Relaxed structures from a DFT study of these cases:
- pseudomorphic Mo on Fe(100)
- Mo (Im-3m)

They can include metastable forms and reference structures, such as a clean host or a free molecule. Learned potentials proposed many of the starting structures, and made any amorphous part.

Whole layers (Fe10Mo, net moment 26.9 μB), relaxed in r2SCAN+rVV10 with the first 2 atoms held:
11
Lattice="2.8548 0 0 0 2.8548 0 0 0 34.8" pbc="T T F"
Fe 0 0 2
Fe 1.427 1.427 3.427
Fe 0 0 4.868
Fe 1.427 1.427 6.3
Fe 0 0 7.725
Fe 1.427 1.427 9.153
Fe 0 0 10.588
Fe 1.427 1.427 12.006
Fe 0 0 13.457
Fe 1.427 1.427 14.884
Mo 0 0 16.397

Whole layers (Fe10Mo, net moment 21.8 μB), relaxed in PBEsol with the first 2 atoms held:
11
Lattice="2.7866 0 0 0 2.7866 0 0 0 33.9686" pbc="T T F"
Fe 0 0 1.952
Fe 1.393 1.393 3.346
Fe 0 0 4.763
Fe 1.393 1.393 6.151
Fe 0 0 7.543
Fe 1.393 1.393 8.938
Fe 0 0 10.329
Fe 1.393 1.393 11.714
Fe 0 0 13.117
Fe 1.393 1.393 14.522
Mo 0 0 16.06

Whole layers (Fe10Mo, net moment 22.5 μB), relaxed in rev-vdW-DF2 with the first 2 atoms held:
11
Lattice="2.8129 0 0 0 2.8129 0 0 0 34.2891" pbc="T T F"
Fe 0 0 1.971
Fe 1.406 1.406 3.377
Fe 0 0 4.815
Fe 1.406 1.406 6.223
Fe 0 0 7.628
Fe 1.406 1.406 9.034
Fe 0 0 10.44
Fe 1.406 1.406 11.84
Fe 0 0 13.258
Fe 1.406 1.406 14.678
Mo 0 0 16.221

Whole layers (Fe10Mo, net moment 23.9 μB), relaxed in RPBE with the first 2 atoms held:
11
Lattice="2.8608 0 0 0 2.8608 0 0 0 34.8731" pbc="T T F"
Fe 0 0 2.004
Fe 1.43 1.43 3.435
Fe 0 0 4.91
Fe 1.43 1.43 6.357
Fe 0 0 7.793
Fe 1.43 1.43 9.223
Fe 0 0 10.658
Fe 1.43 1.43 12.086
Fe 0 0 13.538
Fe 1.43 1.43 14.991
Mo 0 0 16.523

Whole layers (Fe10Mo2, net moment 25.9 μB), relaxed in r2SCAN+rVV10 with the first 2 atoms held:
12
Lattice="2.8548 0 0 0 2.8548 0 0 0 34.8" pbc="T T F"
Fe 0 0 2
Fe 1.427 1.427 3.427
Fe 0 0 4.867
Fe 1.427 1.427 6.299
Fe 0 0 7.726
Fe 1.427 1.427 9.151
Fe 0 0 10.583
Fe 1.427 1.427 12.009
Fe 0 0 13.445
Fe 1.427 1.427 14.876
Mo 0 0 16.447
Mo 1.427 1.427 18.397

Whole layers (Fe10Mo2, net moment 26 μB), relaxed in r2SCAN+rVV10 with the first 2 atoms held:
12
Lattice="2.8548 0 0 0 2.8548 0 0 0 34.8" pbc="T T F"
Fe 0 0 2
Fe 1.427 1.427 3.427
Fe 2.854 0 4.867
Fe 1.426 1.427 6.298
Fe 2.853 2.854 7.726
Fe 1.425 1.427 9.15
Fe 2.853 0.001 10.582
Fe 1.427 1.43 12.006
Fe 0.004 0.007 13.447
Fe 1.436 1.44 14.866
Mo 2.846 2.85 16.464
Mo 1.652 1.656 18.334

Whole layers (Fe10Mo2, net moment 21.4 μB), relaxed in PBEsol with the first 2 atoms held:
12
Lattice="2.7866 0 0 0 2.7866 0 0 0 33.9686" pbc="T T F"
Fe 0 0 1.952
Fe 1.393 1.393 3.346
Fe 0 2.786 4.764
Fe 1.393 1.393 6.154
Fe 0 2.786 7.546
Fe 1.393 1.392 8.941
Fe 0 2.785 10.334
Fe 1.393 1.392 11.722
Fe 0 2.785 13.127
Fe 1.393 1.391 14.519
Mo 0 2.784 16.126
Mo 1.387 1.387 18.159

Whole layers (Fe10Mo2, net moment 22 μB), relaxed in rev-vdW-DF2 with the first 2 atoms held:
12
Lattice="2.8129 0 0 0 2.8129 0 0 0 34.2891" pbc="T T F"
Fe 0 0 1.971
Fe 1.406 1.406 3.377
Fe 0 2.812 4.815
Fe 1.406 1.405 6.224
Fe 0 2.81 7.629
Fe 1.406 1.403 9.034
Fe 0 2.809 10.441
Fe 1.407 1.402 11.844
Fe 0 2.808 13.262
Fe 1.406 1.402 14.67
Mo 0 2.809 16.275
Mo 1.396 1.395 18.303

Whole layers (Fe10Mo2, net moment 23.3 μB), relaxed in RPBE with the first 2 atoms held:
12
Lattice="2.8608 0 0 0 2.8608 0 0 0 34.8731" pbc="T T F"
Fe 0 0 2.004
Fe 1.43 1.43 3.435
Fe 2.86 0 4.911
Fe 1.43 1.43 6.359
Fe 2.86 0 7.795
Fe 1.43 1.43 9.227
Fe 2.86 0 10.66
Fe 1.429 1.43 12.093
Fe 0.001 0.001 13.541
Fe 1.435 1.436 14.983
Mo 2.853 2.854 16.588
Mo 1.595 1.597 18.548

Whole layers (Fe10Mo2, net moment 26 μB), relaxed in r2SCAN+rVV10 with the first 2 atoms held:
12
Lattice="2.8548 0 0 0 2.8548 0 0 0 34.8" pbc="T T F"
Fe 0 0 2
Fe 1.427 1.427 3.427
Fe 0 0 4.867
Fe 1.427 1.428 6.298
Fe 2.854 0.001 7.725
Fe 1.426 1.428 9.149
Fe 2.852 2.854 10.58
Fe 1.423 1.425 12.005
Fe 2.846 2.848 13.445
Fe 1.413 1.415 14.863
Mo 0.002 0.004 16.461
Mo 1.196 1.199 18.333

Whole layers (Fe10Mo3, net moment 26.7 μB), relaxed in r2SCAN+rVV10 with the first 2 atoms held:
13
Lattice="2.8548 0 0 0 2.8548 0 0 0 34.8" pbc="T T F"
Fe 0 0 2
Fe 1.427 1.427 3.427
Fe 0 0 4.868
Fe 1.427 1.427 6.298
Fe 0 0 7.725
Fe 1.427 1.427 9.151
Fe 0 0 10.579
Fe 1.427 1.427 12.004
Fe 0 0 13.454
Fe 1.427 1.427 14.868
Mo 0 0 16.475
Mo 1.427 1.427 18.389
Mo 0 0 20.103

Whole layers (Fe10Mo3, net moment 21.5 μB), relaxed in PBEsol with the first 2 atoms held:
13
Lattice="2.7866 0 0 0 2.7866 0 0 0 33.9686" pbc="T T F"
Fe 0 0 1.952
Fe 1.393 1.393 3.346
Fe 0 0 4.763
Fe 1.394 1.393 6.152
Fe 0.001 2.786 7.544
Fe 1.395 1.393 8.939
Fe 0.002 2.785 10.33
Fe 1.397 1.39 11.716
Fe 0.002 2.784 13.122
Fe 1.395 1.39 14.523
Mo 0.017 2.767 16.108
Mo 1.435 1.344 18.236
Mo 0.554 2.226 20.298

Whole layers (Fe10Mo3, net moment 22.2 μB), relaxed in rev-vdW-DF2 with the first 2 atoms held:
13
Lattice="2.8129 0 0 0 2.8129 0 0 0 34.2891" pbc="T T F"
Fe 0 0 1.971
Fe 1.406 1.406 3.377
Fe 0 0 4.815
Fe 1.407 1.407 6.223
Fe 0.001 0 7.627
Fe 1.408 1.407 9.033
Fe 0.002 0 10.438
Fe 1.41 1.405 11.838
Fe 0.002 0 13.258
Fe 1.408 1.407 14.674
Mo 0.018 2.797 16.26
Mo 1.438 1.378 18.395
Mo 0.567 2.251 20.466

Whole layers (Fe10Mo3, net moment 23.7 μB), relaxed in RPBE with the first 2 atoms held:
13
Lattice="2.8608 0 0 0 2.8608 0 0 0 34.8731" pbc="T T F"
Fe 0 0 2.004
Fe 1.43 1.43 3.435
Fe 2.86 0 4.911
Fe 1.429 1.43 6.36
Fe 2.859 0 7.796
Fe 1.428 1.43 9.229
Fe 2.858 0 10.663
Fe 1.427 1.43 12.098
Fe 2.858 2.86 13.558
Fe 1.431 1.43 14.998
Mo 0.011 2.86 16.609
Mo 1.537 1.43 18.639
Mo 0.449 2.859 20.472

Whole layers (Fe10Mo3, net moment 23.4 μB), relaxed in RPBE with the first 2 atoms held:
13
Lattice="2.8608 0 0 0 2.8608 0 0 0 34.8731" pbc="T T F"
Fe 0 0 2.004
Fe 1.43 1.43 3.435
Fe 0 2.86 4.91
Fe 1.431 1.429 6.358
Fe 0.001 2.859 7.795
Fe 1.432 1.429 9.226
Fe 0.002 2.859 10.659
Fe 1.434 1.43 12.089
Fe 0.002 2.858 13.545
Fe 1.433 1.428 14.993
Mo 0.018 0.013 16.576
Mo 1.466 1.461 18.706
Mo 0.558 0.554 20.746

Whole layers (Fe10Mo3, net moment 26.2 μB), relaxed in r2SCAN+rVV10 with the first 2 atoms held:
13
Lattice="2.8548 0 0 0 2.8548 0 0 0 34.8" pbc="T T F"
Fe 0 0 2
Fe 1.427 1.427 3.427
Fe 0 0 4.867
Fe 1.428 1.428 6.298
Fe 0.001 0 7.725
Fe 1.429 1.427 9.15
Fe 0.001 2.853 10.582
Fe 1.429 1.424 12.005
Fe 0.001 2.849 13.455
Fe 1.428 1.419 14.871
Mo 0 2.834 16.459
Mo 1.427 1.301 18.426
Mo 0.001 2.398 20.166

Whole layers (Fe10Mo3, net moment 26.2 μB), relaxed in r2SCAN+rVV10 with the first 2 atoms held:
13
Lattice="2.8548 0 0 0 2.8548 0 0 0 34.8" pbc="T T F"
Fe 0 0 2
Fe 1.427 1.427 3.427
Fe 0.001 2.854 4.867
Fe 1.429 1.427 6.298
Fe 0.003 2.854 7.724
Fe 1.431 1.426 9.149
Fe 0.006 2.853 10.58
Fe 1.435 1.425 12.004
Fe 0.011 2.852 13.453
Fe 1.442 1.424 14.869
Mo 0.025 2.852 16.457
Mo 1.558 1.423 18.424
Mo 0.462 2.849 20.164

Whole layers (Fe10Mo, net moment 26.8 μB), relaxed in r2SCAN+rVV10 with the first 2 atoms held:
11
Lattice="2.8548 0 0 0 2.8548 0 0 0 34.8" pbc="T T F"
Fe 0 0 2
Fe 1.427 1.427 3.427
Fe 0 0 4.864
Fe 1.427 1.427 6.292
Fe 0 0 7.716
Fe 1.427 1.427 9.135
Fe 0 0 10.57
Fe 1.427 1.427 12.001
Fe 0 0 13.408
Mo 1.427 1.427 15.062
Fe 0 0 16.662

Whole layers (Fe10Mo, net moment 21.7 μB), relaxed in PBEsol with the first 2 atoms held:
11
Lattice="2.7866 0 0 0 2.7866 0 0 0 33.9686" pbc="T T F"
Fe 0 0 1.952
Fe 1.393 1.393 3.346
Fe 0 0 4.762
Fe 1.393 1.393 6.155
Fe 0 0 7.543
Fe 1.393 1.393 8.944
Fe 0 0 10.324
Fe 1.393 1.393 11.735
Fe 0 0 13.119
Mo 1.393 1.393 14.769
Fe 0 0 16.317

Whole layers (Fe10Mo, net moment 22.4 μB), relaxed in rev-vdW-DF2 with the first 2 atoms held:
11
Lattice="2.8129 0 0 0 2.8129 0 0 0 34.2891" pbc="T T F"
Fe 0 0 1.971
Fe 1.406 1.406 3.377
Fe 0 0 4.816
Fe 1.406 1.406 6.226
Fe 0 0 7.627
Fe 1.406 1.406 9.038
Fe 0 0 10.435
Fe 1.406 1.406 11.86
Fe 0 0 13.257
Mo 1.406 1.406 14.908
Fe 0 0 16.478

Whole layers (Fe10Mo, net moment 23.9 μB), relaxed in RPBE with the first 2 atoms held:
11
Lattice="2.8608 0 0 0 2.8608 0 0 0 34.8731" pbc="T T F"
Fe 0 0 2.004
Fe 1.43 1.43 3.435
Fe 0 0 4.912
Fe 1.43 1.43 6.361
Fe 0 0 7.799
Fe 1.43 1.43 9.234
Fe 0 0 10.672
Fe 1.43 1.43 12.124
Fe 0 0 13.552
Mo 1.43 1.43 15.206
Fe 0 0 16.801
